Relaxed surfaces of Ba4TaTi3O12 (P4/mmm)

Miller indices refer to the conventional cell with roughly a = 8.1 Å, c = 4.0 Å. A slab's termination, or an adsorbate's site, needn't be the most stable one. Unless it was free, the lattice is the bulk crystal's, which may come from another functional.

A (111) slab (16 Ba, 48 O, 4 Ta and 12 Ti atoms, net moment 3.7 μB), relaxed in r2SCAN with the first 24 atoms held:
80
Lattice="9.0021 0 0 1.7985 8.8206 0 0 0 28.955" pbc="T T F"
O 3.608 1.105 12.833
O 1.803 3.315 12.833
O 8.985 5.52 12.822
O 7.204 7.701 12.822
O 0.904 0.738 13.653
Ti 5.405 0.738 13.653
Ba 8.153 2.884 13.653
Ti 1.803 5.149 13.653
O 6.304 5.149 13.653
Ba 4.455 7.413 13.653
O 7.202 0.372 14.472
O 5.405 2.596 14.483
O 3.623 4.777 14.483
O 1.803 6.982 14.472
Ti 0.005 0.004 15.296
O 4.506 0.004 15.296
Ba 2.657 2.17 15.252
O 0.904 4.414 15.296
Ta 5.405 4.414 15.296
Ba 8.153 6.659 15.34
O 9.007 1.846 16.119
O 7.187 4.051 16.108
O 5.405 6.233 16.108
O 3.608 8.456 16.119
O 8.283 6.764 7.445
O 2.925 2.39 7.594
Ba 6.347 5.184 8.514
Ba 1.104 0.902 8.592
O 8.192 3.087 8.891
O 4.662 7.41 8.891
Ta 9.101 7.432 8.905
Ti 3.719 3.038 8.989
O 7.213 0.428 9.278
O 1.861 6.982 9.278
O 5.459 2.615 9.431
O 3.653 4.826 9.431
Ti 7.322 2.318 10.244
Ti 3.734 6.712 10.244
O 2.719 2.221 10.326
O 8.108 6.622 10.288
Ba 4.491 0.107 10.449
Ba 1.002 4.379 10.449
O 9.016 1.827 11.147
O 3.591 8.469 11.147
O 7.208 4.093 11.187
O 5.45 6.245 11.187
O 6.296 1.448 11.979
Ba 4.483 3.661 12.05
O 2.676 5.879 11.98
Ti 1.771 1.446 12.06
Ta 7.184 5.867 12.067
Ba 9.982 8.152 12.126
Ba 6.317 1.38 16.874
Ti 9.041 3.705 16.867
Ba 2.614 5.914 16.874
Ti 5.436 8.119 16.867
O 9.929 8.109 16.913
O 4.526 3.696 16.951
O 3.621 1.118 17.776
O 1.819 3.324 17.776
O 9 5.49 17.775
O 7.177 7.721 17.775
Ba 0.829 0.677 18.51
O 8.104 2.94 18.612
Ba 6.311 5.154 18.557
O 4.5 7.354 18.612
Ta 3.502 2.86 18.714
Ti 8.891 7.261 18.726
O 7.174 0.325 19.494
O 5.351 2.572 19.496
O 3.589 4.73 19.496
O 1.752 6.963 19.494
Ti 7.114 2.118 19.933
Ti 3.497 6.547 19.933
O 2.579 2.106 20.124
O 8 6.534 20.086
Ba 9.699 4.33 20.389
Ba 6.181 8.639 20.389
O 7.878 2.766 21.333
O 4.284 7.166 21.333

A (111) slab (16 Ba, 48 O, 4 Ta and 12 Ti atoms, net moment 1.9 μB), relaxed in r2SCAN with the first 30 atoms held:
80
Lattice="9.0021 0 0 1.7985 8.8206 0 0 0 28.1248" pbc="T T F"
O 9 1.841 12.006
O 7.204 4.064 12.016
O 5.422 6.246 12.016
O 3.602 8.451 12.006
Ti 1.803 1.473 12.829
O 6.304 1.473 12.829
Ba 4.455 3.639 12.785
O 2.703 5.883 12.829
Ta 7.204 5.883 12.829
Ba 9.952 8.127 12.873
O 8.985 5.52 13.642
O 7.204 7.701 13.642
O 3.608 1.105 13.653
O 1.803 3.315 13.653
O 0.904 0.738 14.472
Ti 5.405 0.738 14.472
Ba 8.153 2.884 14.472
Ti 1.803 5.149 14.472
O 6.304 5.149 14.472
Ba 4.455 7.413 14.472
O 7.202 0.372 15.292
O 5.405 2.596 15.302
O 3.623 4.777 15.302
O 1.803 6.982 15.292
Ti 0.005 0.004 16.115
O 4.506 0.004 16.115
Ba 2.657 2.17 16.071
O 0.904 4.414 16.115
Ta 5.405 4.414 16.115
Ba 8.153 6.659 16.159
Ba 6.251 1.587 7.824
Ba 2.804 5.808 7.824
O 10.026 8.188 8.014
O 4.576 3.737 8.058
Ti 9.143 3.79 8.258
Ti 5.541 8.201 8.258
O 3.623 1.13 8.594
O 1.831 3.324 8.594
O 9.027 5.574 8.579
O 7.265 7.732 8.579
O 8.037 2.884 9.363
O 4.432 7.299 9.363
Ta 9.116 7.445 9.441
Ti 3.71 3.03 9.488
Ba 0.958 0.782 9.63
Ba 6.268 5.119 9.597
O 7.17 0.357 10.347
O 5.424 2.552 10.349
O 3.585 4.805 10.349
O 1.783 6.954 10.347
O 2.677 2.187 11.143
O 8.067 6.588 11.119
Ba 4.467 0.067 11.322
Ti 7.145 2.155 11.314
Ba 0.958 4.363 11.322
Ti 3.539 6.571 11.314
O 8.961 1.751 16.806
O 7.135 4.021 16.827
O 5.365 6.188 16.827
O 3.506 8.43 16.806
O 4.454 3.637 17.679
O 9.864 8.056 17.66
Ba 6.34 1.41 17.991
Ti 8.995 3.684 18.008
Ba 2.648 5.93 17.991
Ti 5.407 8.078 18.008
O 3.434 1.06 18.593
O 1.725 3.153 18.593
O 8.838 5.454 18.562
O 7.11 7.57 18.562
O 8.061 2.93 19.252
Ta 3.675 3.002 19.327
O 4.481 7.314 19.252
Ti 9.067 7.405 19.288
Ba 0.766 0.626 19.629
Ba 6.259 5.112 19.793
O 7.161 0.131 20.117
O 5.243 2.561 20.127
O 3.557 4.626 20.127
O 1.559 6.99 20.117

A (100) slab (8 Ba, 24 O, 2 Ta and 6 Ti atoms, net moment 1.6 μB), relaxed in r2SCAN with the first 20 atoms held:
40
Lattice="4.0238 0 0 0 8.0528 0 0 0 29.9136" pbc="T T F"
Ti 0 0 11.926
O 2.012 0 11.926
O 0 2.009 11.926
Ti 0 4.026 11.926
O 2.012 4.026 11.926
O 0 6.044 11.926
Ba 2.012 2.067 13.886
O 0 4.026 13.944
Ba 2.012 5.986 13.886
O 0 0 13.961
Ta 0 0 15.953
O 2.012 0 15.953
O 0 1.992 15.953
Ti 0 4.026 15.953
O 2.012 4.026 15.953
O 0 6.061 15.953
O 0 0 17.945
Ba 2.012 2.067 18.02
O 0 4.026 17.961
Ba 2.012 5.986 18.02
O 2.012 0 7.808
O 0 1.97 7.854
O 2.012 4.026 7.914
O 0 6.083 7.854
Ta 0 0 7.968
Ti 0 4.026 8.009
O 0 0 9.826
Ba 2.012 2.071 9.913
O 0 4.026 9.855
Ba 2.012 5.982 9.913
O 2.012 0 20.019
O 0 2.011 20.022
O 2.012 4.026 20.025
O 0 6.042 20.022
Ti 0 0 20.092
Ti 0 4.026 20.066
O 0 0 21.948
Ba 2.012 2.022 21.897
O 0 4.026 21.941
Ba 2.012 6.031 21.897

A (110) slab (16 Ba, 48 O, 4 Ta and 12 Ti atoms, net moment 3.8 μB), relaxed in r2SCAN:
80
Lattice="8.0475 0 0 0 11.3883 0 0 0 27.1883" pbc="T T F"
O 1.245 2.445 7.096
O 6.16 2.683 7.367
Ba 1.939 0.081 8.022
Ti 4.455 3.051 8.018
Ti 7.928 2.874 8.069
Ba 6.014 11.284 8.084
O 3.985 1.55 8.842
O 7.956 1.477 9.228
O 4.001 10.25 9.232
O 0.058 4.224 9.32
O 4.056 4.286 9.298
O 8.034 10.206 9.252
O 8.044 7.114 9.418
O 4.049 7.16 9.462
Ba 1.995 8.565 10.527
Ta 0.012 5.753 10.602
Ta 4.036 5.783 10.629
Ba 6.062 8.546 10.596
O 6.002 0.035 10.681
O 2.009 0.063 10.669
Ba 2.037 2.819 10.827
O 2.032 5.644 10.788
O 6.052 5.62 10.791
Ti 4.01 11.265 10.804
Ti 8.043 11.318 10.78
Ba 6.056 2.801 10.931
O 0.003 1.409 12.142
O 4.019 1.418 12.087
O 0.009 7.041 12.135
O 0 9.94 12.064
O 4.013 9.921 12.058
O 0.018 4.189 12.212
O 4.025 4.193 12.214
O 4.048 7.031 12.176
O 2.02 8.493 13.495
O 6.04 8.497 13.498
Ti 8.045 8.523 13.547
Ba 1.999 11.364 13.542
Ti 0.015 2.829 13.59
O 2.02 2.803 13.638
Ti 4.026 2.822 13.569
O 6.04 2.799 13.641
Ba 2.014 5.67 13.581
Ba 6.061 5.67 13.595
Ti 4.034 8.516 13.567
Ba 6.045 11.364 13.555
O 4.034 9.887 14.922
O 8.042 9.883 14.924
O 0.004 1.347 15.002
O 4.012 1.336 14.961
O 0.009 7.103 14.995
O 4.041 7.113 15.05
O 0.012 4.246 15.073
O 4.047 4.227 15.078
Ba 2.004 8.495 16.205
Ti 4.05 5.571 16.333
Ba 6.023 8.513 16.31
O 2.007 11.314 16.345
O 6.028 11.338 16.348
Ti 0.017 5.623 16.356
Ta 0.001 0.058 16.534
Ta 4.024 0.089 16.508
Ba 1.997 2.852 16.541
O 2.058 5.729 16.456
O 6.051 5.757 16.467
Ba 6.065 2.871 16.61
O 0.016 1.419 17.719
O 4.011 1.466 17.675
O 8.002 9.918 17.816
O 4.003 9.98 17.839
O 0.026 4.512 17.884
O 4.059 4.556 17.904
O 0.103 7.171 17.909
O 4.075 7.244 18.294
Ba 2.045 5.59 19.052
Ba 6.121 5.775 19.115
Ti 0.132 8.568 19.068
Ti 3.604 8.746 19.119
O 1.9 8.377 19.77
O 6.815 8.14 20.04

A (001) slab (12 Ba, 36 O, 3 Ta and 9 Ti atoms, net moment 2.4 μB), relaxed in r2SCAN with the first 20 atoms held:
60
Lattice="8.0528 0 0 0 8.0528 0 0 0 25.8594" pbc="T T F"
O 0 0 11.924
O 4.026 0 11.924
Ba 2.067 2.067 11.924
Ba 5.986 2.067 11.924
O 0 4.026 11.924
O 4.026 4.026 11.924
Ba 2.067 5.986 11.924
Ba 5.986 5.986 11.924
Ta 0 0 13.936
O 1.992 0 13.936
Ti 4.026 0 13.936
O 6.061 0 13.936
O 0 1.992 13.936
O 4.026 2.009 13.936
Ti 0 4.026 13.936
O 2.009 4.026 13.936
Ti 4.026 4.026 13.936
O 6.044 4.026 13.936
O 4.026 6.044 13.936
O 0 6.061 13.936
O 0 0 7.915
O 4.026 4.026 7.942
O 4.026 0 7.978
Ba 2.061 2.061 7.974
Ba 5.991 2.061 7.974
O 0 4.026 7.978
Ba 2.061 5.991 7.974
Ba 5.991 5.991 7.974
Ta 0 0 9.841
O 1.997 0 9.883
Ti 4.026 0 9.875
O 6.056 0 9.883
O 0 1.997 9.883
O 4.026 2.014 9.877
Ti 0 4.026 9.875
O 2.014 4.026 9.877
Ti 4.026 4.026 9.87
O 6.039 4.026 9.877
O 4.026 6.039 9.877
O 0 6.056 9.883
O 0 0 15.988
O 4.026 0 15.994
Ba 2.062 2.062 16.032
Ba 5.991 2.062 16.032
O 0 4.026 15.994
O 4.026 4.026 16
Ba 2.062 5.991 16.032
Ba 5.991 5.991 16.032
Ti 4.026 0 17.838
Ti 0 4.026 17.838
Ta 0 0 17.89
O 4.026 1.999 17.949
O 1.999 4.026 17.949
Ti 4.026 4.026 17.861
O 6.054 4.026 17.949
O 4.026 6.054 17.949
O 1.981 0 17.976
O 6.072 0 17.976
O 0 1.981 17.976
O 0 6.072 17.976
